Relaxed surfaces of Pt14Te25 (Cm)

Miller indices refer to the conventional cell with roughly a = 7.0 Å, b = 52.3 Å, c = 5.2 Å, beta = 90.0°. A slab's termination, or an adsorbate's site, needn't be the most stable one. Unless it was free, the lattice is the bulk crystal's, which may come from another functional.

A (001) slab (28 Pt and 50 Te atoms), relaxed in r2SCAN+D4 with the first 26 atoms held:
78
Lattice="7.0153 0 0 3.5077 26.0826 0 0 0 22.859" pbc="T T F"
Te 3.532 1.933 10.09
Te 7.032 3.911 10.139
Te 7.031 7.973 10.141
Te 3.523 18.11 10.141
Te 3.524 22.171 10.139
Te 7.04 24.15 10.09
Te 3.536 5.957 10.157
Te 3.517 9.999 10.152
Te 7.027 12.026 10.158
Te 3.519 14.057 10.158
Te 7.025 16.083 10.152
Te 7.043 20.126 10.157
Pt 6.988 0 10.497
Te 5.13 0 12.362
Te 1.139 1.839 12.659
Te 4.698 3.946 12.668
Te 1.205 5.953 12.668
Te 4.715 7.976 12.677
Te 8.22 10.009 12.68
Te 4.716 12.028 12.684
Te 8.224 14.055 12.684
Te 4.713 16.074 12.68
Te 8.222 18.107 12.677
Te 4.713 20.129 12.668
Te 8.205 22.136 12.668
Te 4.647 24.244 12.659
Te 4.768 0 7.387
Te 4.697 3.941 7.422
Te 1.181 5.982 7.414
Te 4.688 7.981 7.429
Te 8.198 10.01 7.435
Te 4.687 12.031 7.437
Te 8.195 14.052 7.437
Te 4.69 16.072 7.435
Te 8.196 18.102 7.429
Te 4.688 20.101 7.414
Te 8.205 22.141 7.422
Te 1.123 1.932 7.459
Te 4.631 24.15 7.459
Pt 2.273 0 8.815
Pt 5.858 1.926 8.831
Pt 2.352 3.956 8.783
Pt 5.863 5.949 8.801
Pt 2.354 7.984 8.811
Pt 5.859 10.001 8.814
Pt 2.351 12.03 8.82
Pt 5.859 14.052 8.82
Pt 2.352 16.081 8.814
Pt 5.862 18.099 8.811
Pt 9.371 20.133 8.801
Pt 5.859 22.127 8.783
Pt 9.366 24.156 8.831
Pt 5.864 1.961 13.974
Pt 2.377 3.938 13.997
Pt 5.883 5.949 14.015
Pt 2.376 7.978 14.011
Pt 5.883 10.002 14.019
Pt 2.375 12.027 14.019
Pt 5.883 14.055 14.019
Pt 2.375 16.081 14.019
Pt 5.883 18.105 14.011
Pt 9.39 20.133 14.015
Pt 5.884 22.145 13.997
Pt 9.372 24.122 13.974
Pt 2.278 0 14.12
Pt 6.883 0 15.305
Te 3.565 1.918 15.379
Te 7.066 3.914 15.401
Te 3.547 5.959 15.385
Te 7.056 7.978 15.394
Te 3.545 9.999 15.397
Te 7.054 12.029 15.403
Te 3.546 14.053 15.403
Te 7.053 16.083 15.397
Te 3.549 18.105 15.394
Te 7.054 20.123 15.385
Te 3.558 22.169 15.401
Te 7.072 24.164 15.379

A (001) slab (28 Pt and 50 Te atoms), relaxed in r2SCAN+D4 with the first 39 atoms held:
78
Lattice="7.0153 0 0 3.5077 26.0826 0 0 0 22.859" pbc="T T F"
Te 4.768 0 6.137
Te 1.123 1.932 6.209
Te 4.697 3.941 6.172
Te 1.181 5.982 6.164
Te 4.688 7.981 6.179
Te 8.198 10.01 6.185
Te 4.687 12.031 6.187
Te 8.195 14.052 6.187
Te 4.69 16.072 6.185
Te 8.196 18.102 6.179
Te 4.688 20.101 6.164
Te 8.205 22.141 6.172
Te 4.631 24.15 6.209
Pt 2.352 3.956 7.533
Pt 5.859 22.127 7.533
Pt 2.273 0 7.565
Pt 5.858 1.926 7.581
Pt 5.863 5.949 7.551
Pt 2.354 7.984 7.561
Pt 5.859 10.001 7.564
Pt 2.351 12.03 7.57
Pt 5.859 14.052 7.57
Pt 2.352 16.081 7.564
Pt 5.862 18.099 7.561
Pt 9.371 20.133 7.551
Pt 9.366 24.156 7.581
Te 3.532 1.933 8.84
Te 7.04 24.15 8.84
Te 7.032 3.911 8.889
Te 3.536 5.957 8.907
Te 7.031 7.973 8.891
Te 3.517 9.999 8.902
Te 7.027 12.026 8.908
Te 3.519 14.057 8.908
Te 7.025 16.083 8.902
Te 3.523 18.11 8.891
Te 7.043 20.126 8.907
Te 3.524 22.171 8.889
Pt 6.988 0 9.247
Te 4.919 0 11.215
Te 1.147 1.862 11.307
Te 4.655 24.22 11.307
Te 4.699 3.967 11.432
Te 8.207 22.116 11.432
Te 1.193 5.963 11.461
Te 4.71 7.991 11.49
Te 8.212 10.008 11.5
Te 4.706 12.031 11.508
Te 8.213 14.051 11.508
Te 4.704 16.074 11.5
Te 8.218 18.091 11.49
Te 4.701 20.12 11.461
Pt 2.375 0 12.706
Pt 5.89 1.956 12.705
Pt 2.382 3.946 12.747
Pt 5.89 22.137 12.747
Pt 9.397 24.127 12.705
Pt 5.88 5.95 12.807
Pt 2.369 7.977 12.821
Pt 5.876 10.004 12.84
Pt 2.366 12.026 12.842
Pt 5.874 14.057 12.842
Pt 2.368 16.078 12.84
Pt 5.877 18.106 12.821
Pt 9.387 20.132 12.807
Pt 0.037 0 13.95
Te 3.566 1.922 14.104
Te 7.074 24.161 14.104
Te 7.084 3.888 14.152
Te 3.543 5.946 14.174
Te 7.048 7.968 14.206
Te 3.535 9.994 14.217
Te 7.045 12.029 14.227
Te 3.537 14.053 14.227
Te 7.043 16.089 14.217
Te 3.541 18.115 14.206
Te 7.051 20.137 14.174
Te 3.576 22.195 14.152

A (001) slab (28 Pt and 50 Te atoms), relaxed in r2SCAN+D4 with the first 39 atoms held:
78
Lattice="7.0153 0 0 3.5077 26.0826 0 0 0 22.859" pbc="T T F"
Te 3.565 1.918 6.23
Te 7.066 3.914 6.208
Te 3.547 5.959 6.224
Te 7.056 7.978 6.215
Te 3.545 9.999 6.212
Te 7.054 12.029 6.206
Te 3.546 14.053 6.206
Te 7.053 16.083 6.212
Te 3.549 18.105 6.215
Te 7.054 20.123 6.224
Te 3.558 22.169 6.208
Te 7.072 24.164 6.23
Pt 6.883 0 6.304
Pt 2.278 0 7.489
Pt 5.864 1.961 7.635
Pt 2.377 3.938 7.612
Pt 5.883 5.949 7.595
Pt 2.376 7.978 7.598
Pt 5.883 10.002 7.591
Pt 2.375 12.027 7.59
Pt 5.883 14.055 7.59
Pt 2.375 16.081 7.591
Pt 5.883 18.105 7.598
Pt 9.39 20.133 7.595
Pt 5.884 22.145 7.612
Pt 9.372 24.122 7.635
Te 4.698 3.946 8.941
Te 1.205 5.953 8.941
Te 4.715 7.976 8.932
Te 8.22 10.009 8.929
Te 4.716 12.028 8.925
Te 8.224 14.055 8.925
Te 4.713 16.074 8.929
Te 8.222 18.107 8.932
Te 4.713 20.129 8.941
Te 8.205 22.136 8.941
Te 1.139 1.839 8.95
Te 4.647 24.244 8.95
Te 5.13 0 9.247
Pt 0.039 0 11.151
Te 3.495 1.97 11.415
Te 7.039 3.973 11.443
Te 3.531 22.11 11.443
Te 7.003 24.113 11.415
Te 3.534 5.994 11.496
Te 7.043 7.996 11.517
Te 3.534 10.016 11.523
Te 7.041 12.031 11.527
Te 3.533 14.051 11.527
Te 7.042 16.066 11.523
Te 3.535 18.086 11.517
Te 7.042 20.088 11.496
Pt 2.29 0 12.73
Pt 5.855 1.944 12.7
Pt 9.363 24.139 12.7
Pt 2.348 3.968 12.804
Pt 5.867 5.965 12.833
Pt 9.375 20.118 12.833
Pt 5.855 22.115 12.804
Pt 2.361 7.997 12.856
Pt 5.871 10.008 12.863
Pt 2.363 12.033 12.865
Pt 5.871 14.05 12.865
Pt 2.363 16.074 12.863
Pt 5.868 18.086 12.856
Te 4.75 0 14.109
Te 1.116 1.924 14.085
Te 4.624 24.159 14.085
Te 4.695 3.916 14.157
Te 1.185 5.969 14.223
Te 4.698 7.979 14.237
Te 8.206 10.011 14.246
Te 4.699 16.071 14.246
Te 8.206 18.104 14.237
Te 4.692 20.114 14.223
Te 8.203 22.166 14.157
Te 4.698 12.03 14.251
Te 8.206 14.053 14.251

A (001) slab with OH added as an adsorbate (1 H, 1 O, 28 Pt and 50 Te atoms), relaxed in r2SCAN+D4 with the first 39 atoms held:
80
Lattice="7.0153 0 0 3.5077 26.0826 0 0 0 22.859" pbc="T T F"
Te 4.768 0 6.137
Te 1.123 1.932 6.209
Te 4.697 3.941 6.172
Te 1.181 5.982 6.164
Te 4.688 7.981 6.179
Te 8.198 10.01 6.185
Te 4.687 12.031 6.187
Te 8.195 14.052 6.187
Te 4.69 16.072 6.185
Te 8.196 18.102 6.179
Te 4.688 20.101 6.164
Te 8.205 22.141 6.172
Te 4.631 24.15 6.209
Pt 2.352 3.956 7.533
Pt 5.859 22.127 7.533
Pt 2.273 0 7.565
Pt 5.858 1.926 7.581
Pt 5.863 5.949 7.551
Pt 2.354 7.984 7.561
Pt 5.859 10.001 7.564
Pt 2.351 12.03 7.57
Pt 5.859 14.052 7.57
Pt 2.352 16.081 7.564
Pt 5.862 18.099 7.561
Pt 9.371 20.133 7.551
Pt 9.366 24.156 7.581
Te 3.532 1.933 8.84
Te 7.04 24.15 8.84
Te 7.032 3.911 8.889
Te 3.536 5.957 8.907
Te 7.031 7.973 8.891
Te 3.517 9.999 8.902
Te 7.027 12.026 8.908
Te 3.519 14.057 8.908
Te 7.025 16.083 8.902
Te 3.523 18.11 8.891
Te 7.043 20.126 8.907
Te 3.524 22.171 8.889
Pt 6.988 0 9.247
Te 5.073 -0.002 11.107
Te 1.186 1.878 11.407
Te 8.214 22.115 11.445
Te 4.714 24.198 11.401
Te 4.698 3.957 11.456
Te 1.187 5.971 11.465
Te 4.707 7.987 11.501
Te 8.209 10.009 11.503
Te 4.703 12.028 11.513
Te 8.21 14.048 11.509
Te 4.704 16.066 11.504
Te 8.218 18.087 11.495
Te 4.701 20.1 11.456
Pt 5.888 1.955 12.722
Pt 9.413 24.116 12.706
Pt 2.363 0.004 12.798
Pt 2.377 3.949 12.769
Pt 5.876 5.946 12.818
Pt 2.367 7.981 12.827
Pt 5.877 10.002 12.845
Pt 2.365 12.026 12.845
Pt 5.875 14.051 12.847
Pt 2.369 16.074 12.843
Pt 5.88 18.096 12.824
Pt 9.39 20.128 12.813
Pt 5.898 22.131 12.763
Pt 3.537 26.06 14.03
Te 3.579 1.945 14.125
Te 7.107 24.149 14.113
Te 7.069 3.893 14.179
Te 3.536 5.952 14.189
Te 7.047 7.964 14.211
Te 3.535 9.998 14.223
Te 7.044 12.024 14.233
Te 3.536 14.049 14.232
Te 7.045 16.081 14.223
Te 3.545 18.108 14.206
Te 7.051 20.131 14.184
Te 3.576 22.178 14.169
O 5.489 0.019 15.29
H 9.219 25.531 16.037

A (001) slab with OH added as an adsorbate (1 H, 1 O, 28 Pt and 50 Te atoms), relaxed in r2SCAN+D4 with the first 39 atoms held:
80
Lattice="7.0153 0 0 3.5077 26.0826 0 0 0 22.859" pbc="T T F"
Te 4.768 0 6.137
Te 1.123 1.932 6.209
Te 4.697 3.941 6.172
Te 1.181 5.982 6.164
Te 4.688 7.981 6.179
Te 8.198 10.01 6.185
Te 4.687 12.031 6.187
Te 8.195 14.052 6.187
Te 4.69 16.072 6.185
Te 8.196 18.102 6.179
Te 4.688 20.101 6.164
Te 8.205 22.141 6.172
Te 4.631 24.15 6.209
Pt 2.352 3.956 7.533
Pt 5.859 22.127 7.533
Pt 2.273 0 7.565
Pt 5.858 1.926 7.581
Pt 5.863 5.949 7.551
Pt 2.354 7.984 7.561
Pt 5.859 10.001 7.564
Pt 2.351 12.03 7.57
Pt 5.859 14.052 7.57
Pt 2.352 16.081 7.564
Pt 5.862 18.099 7.561
Pt 9.371 20.133 7.551
Pt 9.366 24.156 7.581
Te 3.532 1.933 8.84
Te 7.04 24.15 8.84
Te 7.032 3.911 8.889
Te 3.536 5.957 8.907
Te 7.031 7.973 8.891
Te 3.517 9.999 8.902
Te 7.027 12.026 8.908
Te 3.519 14.057 8.908
Te 7.025 16.083 8.902
Te 3.523 18.11 8.891
Te 7.043 20.126 8.907
Te 3.524 22.171 8.889
Pt 6.988 0 9.247
Te 5.086 -0.002 11.114
Te 1.182 1.884 11.4
Te 4.696 24.193 11.398
Te 4.71 3.954 11.459
Te 1.196 5.97 11.476
Te 4.711 7.99 11.499
Te 8.211 10.01 11.502
Te 4.705 12.029 11.511
Te 8.211 14.049 11.508
Te 4.705 16.068 11.504
Te 8.218 18.089 11.496
Te 4.706 20.108 11.474
Te 8.221 22.124 11.455
Pt 5.896 1.951 12.737
Pt 9.409 24.128 12.734
Pt 2.349 -0.002 12.763
Pt 2.38 3.957 12.778
Pt 5.883 5.951 12.82
Pt 2.37 7.985 12.829
Pt 5.879 10.005 12.844
Pt 2.367 12.028 12.844
Pt 5.876 14.052 12.846
Pt 2.37 16.075 12.843
Pt 5.88 18.095 12.829
Pt 9.391 20.128 12.819
Pt 5.891 22.122 12.773
Pt 0.035 0.001 14.079
Te 3.562 1.936 14.111
Te 7.075 24.141 14.106
Te 7.069 3.902 14.185
Te 3.545 5.962 14.193
Te 7.049 7.971 14.214
Te 3.539 10.002 14.222
Te 7.047 12.026 14.233
Te 3.538 14.049 14.232
Te 7.047 16.08 14.223
Te 3.544 18.105 14.212
Te 7.054 20.122 14.192
Te 3.565 22.174 14.181
H 5.056 -0.002 15.592
O 6.012 0.005 15.72
